Relaxed structures from a DFT study of the reaction O-SiH3* + H → O-SiH2* + H2 (hydrogen abstraction by a radical; following O-H* + SiH3(NiPr2) → O-SiH3* + HNiPr2; the grafted Si is bonded to one O of the surface) on α-cristobalite SiO2(101) with 4.9 single silanols per nm²

They can include metastable forms, forms that only their symmetry keeps from distorting, and reference structures, such as a clean host or a free molecule. Many lattices were held, and may come from another functional. Learned potentials proposed many of the starting structures, and made any amorphous part.

A slab (18 H, 64 O and 33 Si atoms), relaxed in r2SCAN+rVV10 with the first 40 atoms held:
115
Lattice="12.8567 0 0 -2.0524 12.6918 0 0 0 22.5" pbc="T T F"
H 7.08 2.814 6
H 3.353 5.987 6
H -0.375 9.16 6
H 8.755 12.333 6
H 1.73 0.184 6.474
H 10.859 3.357 6.474
H 7.132 6.53 6.474
H 3.405 9.703 6.474
O 5.86 1.102 7.332
O 2.133 4.275 7.332
O 11.262 7.448 7.332
O 7.535 10.621 7.332
Si 6.589 2.542 7.355
Si 2.862 5.715 7.355
Si -0.866 8.888 7.355
Si 8.264 12.061 7.355
Si 2.254 0.295 7.843
O 9.267 0.518 7.774
Si 11.383 3.467 7.843
O 5.539 3.691 7.774
Si 7.656 6.64 7.843
O 1.812 6.864 7.774
Si 3.929 9.813 7.843
O 10.941 10.037 7.774
O 0 2.816 7.898
O 9.129 5.989 7.898
O 5.402 9.162 7.898
O 1.675 12.335 7.898
Si 5.232 0.017 8.345
O 2.383 1.84 8.29
Si 1.505 3.19 8.345
O 11.512 5.013 8.29
Si 10.634 6.363 8.345
O 7.785 8.186 8.29
Si 6.907 9.536 8.345
O 4.058 11.358 8.29
O 7.806 2.577 8.414
O 4.078 5.75 8.414
O 0.351 8.923 8.414
O 9.481 12.096 8.414
Si 9.107 1.721 8.85
O 10.409 2.677 8.865
Si 5.378 4.891 8.853
O 6.68 5.848 8.865
Si 1.65 8.065 8.854
O 2.953 9.021 8.866
Si 10.779 11.238 8.853
O -0.773 12.192 8.866
O 5.257 0.651 9.827
O 1.531 3.837 9.821
O 10.667 7.012 9.819
O 6.902 10.168 9.832
O 5.189 4.303 10.347
O 8.927 1.151 10.352
O 1.451 7.492 10.353
O 10.572 10.669 10.351
O 0.087 2.163 11.233
O 9.173 5.367 11.214
O 1.744 11.68 11.244
Si 4.583 0.406 11.267
Si 0.86 3.588 11.261
Si 9.978 6.773 11.252
O 5.451 8.536 11.297
Si 6.249 9.945 11.291
O 3.563 1.615 11.593
O -0.168 4.788 11.593
O 8.971 7.991 11.573
O 5.254 11.172 11.637
Si 9.41 1.39 11.88
Si 5.661 4.523 11.883
Si 1.923 7.688 11.892
Si 11.055 10.871 11.885
O 10.872 0.768 12.145
O 7.136 3.917 12.136
O 3.39 7.069 12.131
O -0.329 10.251 12.102
O 9.534 2.959 12.237
O 5.775 6.091 12.24
O 2.044 9.254 12.278
O -1.67 12.435 12.269
O 5.735 0.43 12.403
Si 12.424 1.132 12.379
O 2.021 3.614 12.389
Si 8.678 4.323 12.36
O 11.13 6.775 12.388
Si 4.931 7.46 12.402
O 7.428 9.965 12.399
Si 1.211 10.632 12.368
Si 3.338 2.741 12.74
Si -0.406 5.909 12.742
Si 8.743 9.089 12.746
O 8.347 0.634 12.837
O 4.613 3.732 12.832
O 0.864 6.906 12.835
O 10.012 10.09 12.844
Si 5.036 12.313 12.767
O -0.199 1.824 13.837
O 8.91 5.017 13.819
O 1.404 11.321 13.836
O 5.107 8.073 13.894
O 8.416 8.335 14.149
H 0.71 1.785 14.172
O 2.983 2.012 14.155
H 9.817 4.971 14.158
O -0.762 5.18 14.155
H 6.012 8.168 14.219
O 4.787 11.643 14.213
H 3.348 1.131 14.298
H -0.389 4.305 14.31
H 8.73 7.427 14.252
H 2.251 11.149 14.265
H 6.733 10.334 15.276
Si 5.557 11.174 15.592
H 5.989 12.376 16.34
H 4.579 10.406 16.39

A slab (18 H, 64 O and 33 Si atoms), relaxed in r2SCAN+rVV10 with the first 40 atoms held:
115
Lattice="12.8567 0 0 -2.0524 12.6918 0 0 0 22.5" pbc="T T F"
H 7.08 2.814 6
H 3.353 5.987 6
H -0.375 9.16 6
H 8.755 12.333 6
H 1.73 0.184 6.474
H 10.859 3.357 6.474
H 7.132 6.53 6.474
H 3.405 9.703 6.474
O 5.86 1.102 7.332
O 2.133 4.275 7.332
O 11.262 7.448 7.332
O 7.535 10.621 7.332
Si 6.589 2.542 7.355
Si 2.862 5.715 7.355
Si -0.866 8.888 7.355
Si 8.264 12.061 7.355
Si 2.254 0.294 7.843
O 9.266 0.518 7.774
Si 11.383 3.467 7.843
O 5.539 3.691 7.774
Si 7.656 6.64 7.843
O 1.812 6.864 7.774
Si 3.929 9.813 7.843
O 10.942 10.037 7.774
O 0 2.816 7.898
O 9.129 5.989 7.898
O 5.402 9.162 7.898
O 1.675 12.335 7.898
Si 5.232 0.017 8.345
O 2.383 1.84 8.29
Si 1.505 3.19 8.345
O 11.512 5.013 8.29
Si 10.634 6.363 8.345
O 7.785 8.186 8.29
Si 6.907 9.536 8.345
O 4.058 11.358 8.29
O 7.806 2.577 8.414
O 4.078 5.75 8.414
O 0.351 8.923 8.414
O 9.48 12.096 8.414
Si 10.775 11.237 8.849
Si 9.107 1.719 8.854
O 10.409 2.676 8.865
Si 5.38 4.894 8.853
O 6.681 5.849 8.865
Si 1.651 8.066 8.854
O 2.954 9.021 8.866
O -0.773 12.188 8.868
O 5.245 0.63 9.842
O 1.532 3.824 9.828
O 10.667 7.011 9.82
O 6.935 10.184 9.82
O 10.527 10.659 10.335
O 8.926 1.146 10.353
O 5.196 4.329 10.356
O 1.461 7.497 10.357
O 0.107 2.127 11.241
O 9.223 5.325 11.215
O 5.472 8.517 11.219
Si 4.603 0.397 11.304
Si 0.868 3.558 11.27
Si 9.995 6.748 11.256
Si 6.263 9.932 11.258
O 1.74 11.683 11.293
O 3.604 1.62 11.648
O -0.163 4.755 11.609
O 8.963 7.941 11.595
O 5.248 11.138 11.598
Si 9.409 1.354 11.887
Si 5.684 4.547 11.887
Si 1.933 7.689 11.895
Si 11.041 10.83 11.859
O -0.347 10.179 11.999
O 10.88 0.737 12.129
O 7.153 3.932 12.135
O 3.413 7.093 12.131
O 9.531 2.919 12.267
O 5.798 6.113 12.268
O 2.032 9.249 12.308
O -1.665 12.387 12.265
O 5.765 0.401 12.43
Si 12.432 1.087 12.376
O 2.026 3.589 12.399
Si 8.704 4.3 12.368
O 11.156 6.766 12.384
Si 4.957 7.487 12.368
O 7.424 9.939 12.384
Si 1.165 10.61 12.362
Si -0.388 5.891 12.745
Si 8.732 9.061 12.745
O 8.352 0.581 12.831
Si 3.368 2.766 12.77
O 4.633 3.769 12.84
O 0.892 6.876 12.833
O 10.014 10.046 12.835
Si 5.053 12.243 12.773
O -0.193 1.765 13.84
O 8.935 5.007 13.821
O 5.17 8.198 13.822
O 1.253 11.277 13.822
H 0.708 1.71 14.19
O 3.025 2.116 14.223
H 9.842 4.961 14.161
O -0.755 5.186 14.168
H 6.076 8.176 14.165
O 8.372 8.332 14.157
H 4.926 10.557 14.235
O 4.854 11.519 14.207
H 8.711 7.439 14.293
H -0.351 4.331 14.359
H 3.677 1.541 14.64
Si 1.691 11.261 15.396
H 2.65 10.17 15.673
H 2.306 12.575 15.711
H 0.477 11.093 16.226

A slab (19 H, 64 O and 33 Si atoms, net moment 1 μB), relaxed in r2SCAN+rVV10 with the first 40 atoms held:
116
Lattice="12.8567 0 0 -2.0524 12.6918 0 0 0 25" pbc="T T F"
H 7.08 2.814 6
H 3.353 5.987 6
H -0.375 9.16 6
H 8.755 12.333 6
H 1.73 0.184 6.474
H 10.859 3.357 6.474
H 7.132 6.53 6.474
H 3.405 9.703 6.474
O 5.86 1.102 7.332
O 2.133 4.275 7.332
O 11.262 7.448 7.332
O 7.535 10.621 7.332
Si 6.589 2.542 7.355
Si 2.862 5.715 7.355
Si -0.866 8.888 7.355
Si 8.264 12.061 7.355
Si 2.254 0.294 7.843
O 9.266 0.518 7.774
Si 11.383 3.467 7.843
O 5.539 3.691 7.774
Si 7.656 6.64 7.843
O 1.812 6.864 7.774
Si 3.929 9.813 7.843
O 10.942 10.037 7.774
O 0 2.816 7.898
O 9.129 5.989 7.898
O 5.402 9.162 7.898
O 1.675 12.335 7.898
Si 5.232 0.017 8.345
O 2.383 1.84 8.29
Si 1.505 3.19 8.345
O 11.512 5.013 8.29
Si 10.634 6.363 8.345
O 7.785 8.186 8.29
Si 6.907 9.536 8.345
O 4.058 11.358 8.29
O 7.806 2.577 8.414
O 4.078 5.75 8.414
O 0.351 8.923 8.414
O 9.48 12.096 8.414
Si 9.107 1.72 8.854
O 10.409 2.676 8.866
Si 5.38 4.894 8.853
O 6.682 5.849 8.866
Si 1.65 8.066 8.854
O 2.953 9.021 8.866
Si 10.775 11.238 8.85
O -0.773 12.188 8.868
O 5.239 0.63 9.842
O 1.533 3.823 9.828
O 10.667 7.011 9.819
O 6.935 10.182 9.821
O 10.528 10.663 10.339
O 8.923 1.151 10.354
O 5.196 4.33 10.357
O 1.457 7.494 10.355
O 0.106 2.123 11.237
O 9.222 5.321 11.21
O 5.463 8.516 11.214
Si 4.597 0.397 11.305
Si 0.866 3.554 11.268
Si 9.993 6.746 11.254
Si 6.259 9.929 11.258
O 1.733 11.684 11.297
O -0.168 4.75 11.604
O 8.96 7.938 11.591
O 5.247 11.137 11.597
O 3.603 1.623 11.653
Si 9.404 1.356 11.889
Si 5.682 4.551 11.887
Si 1.927 7.685 11.894
Si 11.037 10.831 11.865
O -0.351 10.181 12.01
O 10.876 0.739 12.128
O 7.151 3.935 12.136
O 3.407 7.088 12.128
O 9.527 2.921 12.274
O 5.797 6.117 12.268
O 2.026 9.245 12.306
O -1.671 12.387 12.278
O 5.764 0.399 12.425
Si 12.428 1.089 12.376
O 2.02 3.585 12.401
Si 8.702 4.303 12.368
O 11.153 6.762 12.383
Si 4.949 7.488 12.365
O 7.417 9.929 12.387
Si 1.163 10.609 12.368
Si -0.393 5.884 12.742
Si 8.729 9.054 12.745
O 8.349 0.582 12.832
Si 3.367 2.77 12.775
O 4.631 3.775 12.841
O 0.887 6.871 12.831
O 10.006 10.045 12.834
Si 5.051 12.242 12.772
O -0.202 1.779 13.837
O 8.932 5.018 13.817
O 5.158 8.201 13.818
O 1.263 11.271 13.829
H 0.693 1.713 14.199
O 3.03 2.125 14.23
H 9.838 4.971 14.159
O -0.756 5.172 14.162
H 6.061 8.177 14.167
O 8.378 8.317 14.154
H 4.91 10.557 14.236
O 4.855 11.52 14.207
H -0.377 4.301 14.33
H 8.699 7.414 14.271
H 3.723 1.628 14.681
H 5.86 1.642 14.952
Si 1.694 11.199 15.404
H 2.668 10.11 15.637
H 2.291 12.507 15.775
H 0.48 10.976 16.221

A slab (19 H, 64 O and 33 Si atoms, net moment 1 μB), relaxed in r2SCAN+rVV10 with the first 40 atoms held:
116
Lattice="12.8567 0 0 -2.0524 12.6918 0 0 0 25" pbc="T T F"
H 7.08 2.814 6
H 3.353 5.987 6
H -0.375 9.16 6
H 8.755 12.333 6
H 1.73 0.184 6.474
H 10.859 3.357 6.474
H 7.132 6.53 6.474
H 3.405 9.703 6.474
O 5.86 1.102 7.332
O 2.133 4.275 7.332
O 11.262 7.448 7.332
O 7.535 10.621 7.332
Si 6.589 2.542 7.355
Si 2.862 5.715 7.355
Si -0.866 8.888 7.355
Si 8.264 12.061 7.355
Si 2.254 0.294 7.843
O 9.266 0.518 7.774
Si 11.383 3.467 7.843
O 5.539 3.691 7.774
Si 7.656 6.64 7.843
O 1.812 6.864 7.774
Si 3.929 9.813 7.843
O 10.942 10.037 7.774
O 0 2.816 7.898
O 9.129 5.989 7.898
O 5.402 9.162 7.898
O 1.675 12.335 7.898
Si 5.232 0.017 8.345
O 2.383 1.84 8.29
Si 1.505 3.19 8.345
O 11.512 5.013 8.29
Si 10.634 6.363 8.345
O 7.785 8.186 8.29
Si 6.907 9.536 8.345
O 4.058 11.358 8.29
O 7.806 2.577 8.414
O 4.078 5.75 8.414
O 0.351 8.923 8.414
O 9.48 12.096 8.414
Si 10.775 11.238 8.85
Si 9.108 1.719 8.854
O 10.409 2.676 8.866
Si 5.38 4.894 8.853
O 6.682 5.849 8.866
Si 1.651 8.065 8.855
O 2.953 9.022 8.866
O -0.773 12.187 8.869
O 5.235 0.625 9.845
O 1.533 3.828 9.825
O 10.668 7.012 9.819
O 6.936 10.184 9.82
O 10.524 10.663 10.337
O 8.928 1.15 10.354
O 5.199 4.329 10.357
O 1.461 7.492 10.355
O 0.122 2.121 11.237
O 9.224 5.323 11.212
O 5.465 8.522 11.215
Si 4.604 0.404 11.314
Si 0.871 3.558 11.267
Si 9.997 6.747 11.255
Si 6.262 9.933 11.258
O 1.741 11.692 11.338
O -0.17 4.747 11.605
O 8.964 7.939 11.592
O 5.252 11.143 11.599
O 3.611 1.632 11.659
Si 9.417 1.356 11.887
Si 5.689 4.555 11.885
Si 1.933 7.681 11.894
Si 11.041 10.827 11.861
O -0.348 10.172 11.992
O 10.89 0.742 12.124
O 7.156 3.935 12.136
O 3.414 7.087 12.129
O 9.534 2.922 12.272
O 5.807 6.121 12.261
O 2.031 9.242 12.304
O -1.66 12.383 12.274
O 5.779 0.414 12.425
Si 12.442 1.088 12.375
O 2.03 3.599 12.394
Si 8.707 4.302 12.368
O 11.157 6.762 12.383
Si 4.956 7.49 12.364
O 7.422 9.933 12.385
Si 1.159 10.597 12.379
Si -0.389 5.883 12.742
Si 8.732 9.056 12.745
O 8.366 0.58 12.834
Si 3.371 2.783 12.777
O 4.638 3.784 12.845
O 0.893 6.866 12.829
O 10.012 10.044 12.835
Si 5.061 12.251 12.771
O -0.186 1.774 13.837
O 8.935 5.014 13.819
O 5.167 8.2 13.818
O 1.208 11.206 13.867
H 0.712 1.715 14.195
O 3.025 2.142 14.232
H 9.84 4.965 14.163
O -0.754 5.173 14.163
H 6.072 8.175 14.165
O 8.377 8.323 14.155
H 4.927 10.566 14.237
O 4.853 11.528 14.206
H -0.367 4.308 14.339
H 8.708 7.425 14.28
H 3.705 1.621 14.684
H 6.195 2.325 14.893
H 6.229 1.663 15.237
Si 1.727 11.676 15.34
H 2.553 10.617 15.971
H 0.527 11.983 16.167

A slab (17 H, 64 O and 33 Si atoms, net moment 1 μB), relaxed in r2SCAN+rVV10 with the first 40 atoms held:
114
Lattice="12.8567 0 0 -2.0524 12.6918 0 0 0 25" pbc="T T F"
H 7.08 2.814 6
H 3.353 5.987 6
H -0.375 9.16 6
H 8.755 12.333 6
H 1.73 0.184 6.474
H 10.859 3.357 6.474
H 7.132 6.53 6.474
H 3.405 9.703 6.474
O 5.86 1.102 7.332
O 2.133 4.275 7.332
O 11.262 7.448 7.332
O 7.535 10.621 7.332
Si 6.589 2.542 7.355
Si 2.862 5.715 7.355
Si -0.866 8.888 7.355
Si 8.264 12.061 7.355
Si 2.254 0.295 7.843
O 9.267 0.518 7.774
Si 11.383 3.467 7.843
O 5.539 3.691 7.774
Si 7.656 6.64 7.843
O 1.812 6.864 7.774
Si 3.929 9.813 7.843
O 10.941 10.037 7.774
O 0 2.816 7.898
O 9.129 5.989 7.898
O 5.402 9.162 7.898
O 1.675 12.335 7.898
Si 5.232 0.017 8.345
O 2.383 1.84 8.29
Si 1.505 3.19 8.345
O 11.512 5.013 8.29
Si 10.634 6.363 8.345
O 7.785 8.186 8.29
Si 6.907 9.536 8.345
O 4.058 11.358 8.29
O 7.806 2.577 8.414
O 4.078 5.75 8.414
O 0.351 8.923 8.414
O 9.481 12.096 8.414
Si 1.647 8.063 8.844
Si 9.1 1.717 8.856
O 10.41 2.667 8.868
Si 5.38 4.893 8.851
O 6.681 5.851 8.863
O 2.952 9.017 8.866
Si 10.788 11.238 8.857
O -0.777 12.205 8.863
O 5.214 0.707 9.796
O 1.532 3.807 9.836
O 10.675 7.013 9.818
O 6.917 10.173 9.831
O 5.21 4.316 10.348
O 1.414 7.447 10.316
O 8.87 1.149 10.356
O 10.673 10.662 10.367
O 9.273 5.308 11.222
Si 4.58 0.48 11.255
O 0.083 2.185 11.315
Si 0.886 3.594 11.294
Si 10.017 6.748 11.261
O 5.494 8.541 11.309
Si 6.291 9.947 11.301
O 1.782 11.731 11.263
O 3.548 1.664 11.627
O -0.129 4.809 11.606
O 8.981 7.937 11.6
O 5.282 11.16 11.653
Si 1.959 7.661 11.823
Si 9.378 1.33 11.883
Si 5.709 4.549 11.872
Si -1.721 10.869 11.91
O 10.848 0.677 12.047
O 3.419 7 11.981
O 7.181 3.929 12.109
O 2.117 9.234 12.138
O 5.833 6.115 12.237
O -0.232 10.322 12.231
O 5.807 0.547 12.297
O 9.54 2.89 12.279
O -1.673 12.439 12.301
Si 12.37 1.104 12.367
O 2.036 3.621 12.429
Si 8.727 4.286 12.365
O 11.179 6.791 12.387
Si 4.924 7.446 12.365
O 7.487 9.95 12.394
Si 1.348 10.631 12.375
Si -0.354 5.939 12.747
Si 3.389 2.796 12.788
O 4.659 3.785 12.828
O 0.922 6.929 12.829
Si 8.799 9.067 12.753
O 10.081 10.056 12.825
Si 4.994 12.312 12.756
O 8.362 0.559 12.888
O 12.539 1.808 13.838
O 8.949 4.99 13.821
O 1.818 11.206 13.816
O 4.904 8.034 13.871
O 4.527 11.627 14.146
H 9.859 4.985 14.153
O -0.702 5.233 14.175
H 8.656 7.404 14.244
H 5.693 8.445 14.247
O 8.548 8.361 14.191
O 3.273 2.143 14.264
H -0.205 4.439 14.401
H 2.471 1.65 14.458
H 12.109 1.368 14.577
Si 3.084 11.283 14.867
H 6.54 9.957 15.193
H 3.244 9.976 15.529
H 2.757 12.363 15.815

A slab (17 H, 64 O and 33 Si atoms, net moment 1 μB), relaxed in r2SCAN+rVV10 with the first 40 atoms held:
114
Lattice="12.8567 0 0 -2.0524 12.6918 0 0 0 25" pbc="T T F"
H 7.08 2.814 6
H 3.353 5.987 6
H -0.375 9.16 6
H 8.755 12.333 6
H 1.73 0.184 6.474
H 10.859 3.357 6.474
H 7.132 6.53 6.474
H 3.405 9.703 6.474
O 5.86 1.102 7.332
O 2.133 4.275 7.332
O 11.262 7.448 7.332
O 7.535 10.621 7.332
Si 6.589 2.542 7.355
Si 2.862 5.715 7.355
Si -0.866 8.888 7.355
Si 8.264 12.061 7.355
Si 2.254 0.295 7.843
O 9.267 0.518 7.774
Si 11.383 3.467 7.843
O 5.539 3.691 7.774
Si 7.656 6.64 7.843
O 1.812 6.864 7.774
Si 3.929 9.813 7.843
O 10.941 10.037 7.774
O 0 2.816 7.898
O 9.129 5.989 7.898
O 5.402 9.162 7.898
O 1.675 12.335 7.898
Si 5.232 0.017 8.345
O 2.383 1.84 8.29
Si 1.505 3.19 8.345
O 11.512 5.013 8.29
Si 10.634 6.363 8.345
O 7.785 8.186 8.29
Si 6.907 9.536 8.345
O 4.058 11.358 8.29
O 7.806 2.577 8.414
O 4.078 5.75 8.414
O 0.351 8.923 8.414
O 9.481 12.096 8.414
Si 1.647 8.062 8.847
Si 9.104 1.718 8.859
O 10.409 2.673 8.866
Si 5.379 4.893 8.851
O 6.68 5.85 8.865
O 2.951 9.019 8.868
Si 10.787 11.238 8.859
O -0.774 12.202 8.864
O 5.219 0.698 9.801
O 1.527 3.834 9.823
O 10.657 7.011 9.82
O 6.9 10.17 9.832
O 1.419 7.451 10.323
O 8.908 1.157 10.367
O 5.195 4.318 10.35
O 10.667 10.666 10.37
Si 4.558 0.485 11.248
O 0.038 2.193 11.232
O 9.183 5.367 11.235
Si 0.83 3.606 11.254
Si 9.973 6.783 11.258
O 5.45 8.566 11.328
Si 6.256 9.968 11.298
O 1.757 11.739 11.271
O 3.529 1.677 11.598
O -0.187 4.821 11.567
O 8.966 8.002 11.578
O 5.251 11.196 11.626
Si 1.919 7.666 11.845
Si 9.378 1.378 11.906
Si 5.662 4.559 11.883
Si -1.747 10.902 11.918
O 3.384 7.03 12.051
O 10.848 0.766 12.156
O 7.127 3.942 12.155
O 5.786 6.126 12.243
O 2.066 9.242 12.163
O 5.76 0.564 12.324
O 9.499 2.947 12.272
O -0.266 10.344 12.262
O -1.675 12.477 12.269
Si 12.394 1.156 12.381
O 1.973 3.635 12.401
Si 8.673 4.33 12.382
O 11.13 6.802 12.391
Si 4.898 7.47 12.394
O 7.444 9.991 12.398
Si 1.314 10.646 12.388
Si 3.316 2.807 12.748
Si -0.41 5.928 12.733
Si 8.762 9.114 12.746
Si 4.98 12.34 12.739
O 4.595 3.79 12.828
O 0.866 6.921 12.825
O 10.04 10.106 12.833
O 8.331 0.6 12.876
O -0.231 1.856 13.837
O 8.906 5.03 13.837
O 1.797 11.229 13.824
O 4.938 8.06 13.9
O -0.758 5.187 14.141
O 4.517 11.638 14.129
H 0.668 1.79 14.19
O 2.975 2.123 14.185
H 9.816 4.999 14.171
H 8.687 7.443 14.241
O 8.469 8.381 14.165
H -0.393 4.304 14.283
H 5.782 8.351 14.267
H 3.636 1.571 14.617
Si 3.047 11.496 14.85
H 6.552 10.037 15.327
H 4.785 0.099 15.506
H 3.139 10.398 15.823

A slab (17 H, 64 O and 33 Si atoms, net moment 1 μB), relaxed in r2SCAN+rVV10 with the first 40 atoms held:
114
Lattice="12.8567 0 0 -2.0524 12.6918 0 0 0 25" pbc="T T F"
H 7.08 2.814 6
H 3.353 5.987 6
H -0.375 9.16 6
H 8.755 12.333 6
H 1.73 0.184 6.474
H 10.859 3.357 6.474
H 7.132 6.53 6.474
H 3.405 9.703 6.474
O 5.86 1.102 7.332
O 2.133 4.275 7.332
O 11.262 7.448 7.332
O 7.535 10.621 7.332
Si 6.589 2.542 7.355
Si 2.862 5.715 7.355
Si -0.866 8.888 7.355
Si 8.264 12.061 7.355
Si 2.254 0.295 7.843
O 9.267 0.518 7.774
Si 11.383 3.467 7.843
O 5.539 3.691 7.774
Si 7.656 6.64 7.843
O 1.812 6.864 7.774
Si 3.929 9.813 7.843
O 10.941 10.037 7.774
O 0 2.816 7.898
O 9.129 5.989 7.898
O 5.402 9.162 7.898
O 1.675 12.335 7.898
Si 5.232 0.017 8.345
O 2.383 1.84 8.29
Si 1.505 3.19 8.345
O 11.512 5.013 8.29
Si 10.634 6.363 8.345
O 7.785 8.186 8.29
Si 6.907 9.536 8.345
O 4.058 11.358 8.29
O 7.806 2.577 8.414
O 4.078 5.75 8.414
O 0.351 8.923 8.414
O 9.481 12.096 8.414
Si 1.649 8.064 8.846
Si 9.1 1.718 8.856
O 10.41 2.667 8.869
Si 5.381 4.893 8.85
O 6.681 5.852 8.864
O 2.952 9.02 8.867
Si 10.787 11.238 8.858
O -0.776 12.204 8.865
O 5.208 0.707 9.796
O 1.523 3.807 9.837
O 10.669 7.013 9.819
O 6.913 10.183 9.826
O 5.212 4.312 10.347
O 1.433 7.454 10.324
O 8.871 1.151 10.356
O 10.667 10.664 10.369
O 9.254 5.322 11.232
Si 4.567 0.497 11.254
O 0.064 2.2 11.328
Si 0.872 3.606 11.295
Si 10.002 6.76 11.261
O 5.477 8.558 11.296
Si 6.271 9.966 11.29
O 1.756 11.754 11.272
O 3.542 1.69 11.618
O -0.136 4.83 11.601
O 8.968 7.955 11.589
O 5.26 11.179 11.635
Si 1.957 7.683 11.838
Si 9.368 1.337 11.887
Si 5.703 4.559 11.872
Si -1.737 10.874 11.916
O 3.417 7.037 12.04
O 10.835 0.684 12.064
O 7.17 3.936 12.129
O 2.103 9.259 12.145
O 5.833 6.129 12.214
O -0.249 10.33 12.246
O 5.791 0.565 12.299
O 9.528 2.897 12.279
O -1.689 12.445 12.303
Si 12.358 1.112 12.377
O 2.022 3.639 12.43
Si 8.718 4.295 12.375
O 11.162 6.806 12.391
Si 4.939 7.466 12.371
O 7.466 9.976 12.385
Si 1.33 10.652 12.384
Si -0.366 5.957 12.744
Si 8.77 9.083 12.742
Si 4.977 12.323 12.749
Si 3.379 2.816 12.785
O 4.645 3.811 12.831
O 0.906 6.952 12.831
O 10.061 10.06 12.829
O 8.347 0.566 12.886
O 8.951 4.993 13.832
O 1.798 11.23 13.824
O 12.537 1.807 13.851
O 5.001 8.06 13.874
O 4.512 11.63 14.134
H 9.864 4.98 14.156
O -0.714 5.25 14.171
H 5.855 8.331 14.231
O 8.459 8.366 14.166
O 3.265 2.156 14.258
H 8.687 7.433 14.256
H 2.466 1.656 14.446
H -0.196 4.476 14.415
H 12.13 1.352 14.594
Si 3.075 11.287 14.865
H 6.592 10.117 15.317
H 3.227 9.971 15.509
H 2.767 12.361 15.826

A slab (17 H, 64 O and 33 Si atoms, net moment 1 μB), relaxed in r2SCAN+rVV10 with the first 40 atoms held:
114
Lattice="12.8567 0 0 -2.0524 12.6918 0 0 0 25" pbc="T T F"
H 7.08 2.814 6
H 3.353 5.987 6
H -0.375 9.16 6
H 8.755 12.333 6
H 1.73 0.184 6.474
H 10.859 3.357 6.474
H 7.132 6.53 6.474
H 3.405 9.703 6.474
O 5.86 1.102 7.332
O 2.133 4.275 7.332
O 11.262 7.448 7.332
O 7.535 10.621 7.332
Si 6.589 2.542 7.355
Si 2.862 5.715 7.355
Si -0.866 8.888 7.355
Si 8.264 12.061 7.355
Si 2.254 0.295 7.843
O 9.267 0.518 7.774
Si 11.383 3.467 7.843
O 5.539 3.691 7.774
Si 7.656 6.64 7.843
O 1.812 6.864 7.774
Si 3.929 9.813 7.843
O 10.941 10.037 7.774
O 0 2.816 7.898
O 9.129 5.989 7.898
O 5.402 9.162 7.898
O 1.675 12.335 7.898
Si 5.232 0.017 8.345
O 2.383 1.84 8.29
Si 1.505 3.19 8.345
O 11.512 5.013 8.29
Si 10.634 6.363 8.345
O 7.785 8.186 8.29
Si 6.907 9.536 8.345
O 4.058 11.358 8.29
O 7.806 2.577 8.414
O 4.078 5.75 8.414
O 0.351 8.923 8.414
O 9.481 12.096 8.414
Si 10.775 11.238 8.85
Si 9.107 1.72 8.853
O 10.409 2.676 8.865
Si 5.38 4.894 8.853
O 6.682 5.849 8.865
Si 1.65 8.065 8.854
O 2.953 9.021 8.867
O -0.772 12.187 8.868
O 5.245 0.628 9.843
O 1.533 3.824 9.827
O 10.668 7.011 9.819
O 6.931 10.18 9.822
O 10.528 10.664 10.338
O 8.924 1.15 10.352
O 5.194 4.329 10.356
O 1.455 7.493 10.354
O 0.11 2.119 11.232
O 9.218 5.322 11.206
O 5.463 8.513 11.219
Si 4.603 0.391 11.305
Si 0.867 3.552 11.266
Si 9.992 6.745 11.253
Si 6.257 9.927 11.261
O 1.739 11.677 11.291
O 3.602 1.613 11.649
O -0.17 4.744 11.604
O 8.961 7.938 11.591
O 5.245 11.135 11.604
Si 9.405 1.358 11.886
Si 5.679 4.546 11.887
Si 1.925 7.679 11.894
Si 11.034 10.831 11.865
O -0.353 10.182 12.01
O 10.877 0.741 12.126
O 7.15 3.932 12.131
O 3.405 7.085 12.127
O 9.528 2.923 12.27
O 5.792 6.111 12.272
O 2.021 9.239 12.31
O -1.672 12.387 12.28
O 5.761 0.392 12.433
Si 12.428 1.091 12.374
O 2.024 3.584 12.398
Si 8.699 4.303 12.364
O 11.152 6.757 12.383
Si 4.947 7.484 12.368
O 7.418 9.928 12.387
Si 1.162 10.605 12.359
Si -0.395 5.878 12.742
Si 8.729 9.052 12.746
O 8.348 0.586 12.829
Si 3.365 2.761 12.77
O 4.631 3.763 12.838
O 0.884 6.864 12.83
O 10.006 10.043 12.835
Si 5.055 12.242 12.778
O -0.201 1.788 13.831
O 8.928 5.019 13.813
O 5.149 8.196 13.822
O 1.273 11.283 13.819
H 0.697 1.73 14.188
O 3.02 2.109 14.221
H 9.833 4.969 14.159
O -0.758 5.163 14.161
H 6.052 8.179 14.173
O 8.379 8.315 14.154
H 4.891 10.562 14.245
O 4.878 11.527 14.218
H -0.391 4.285 14.321
H 8.697 7.411 14.27
H 3.661 1.516 14.627
Si 1.622 11.125 15.414
H 2.66 10.082 15.625
H 2.098 12.457 15.886
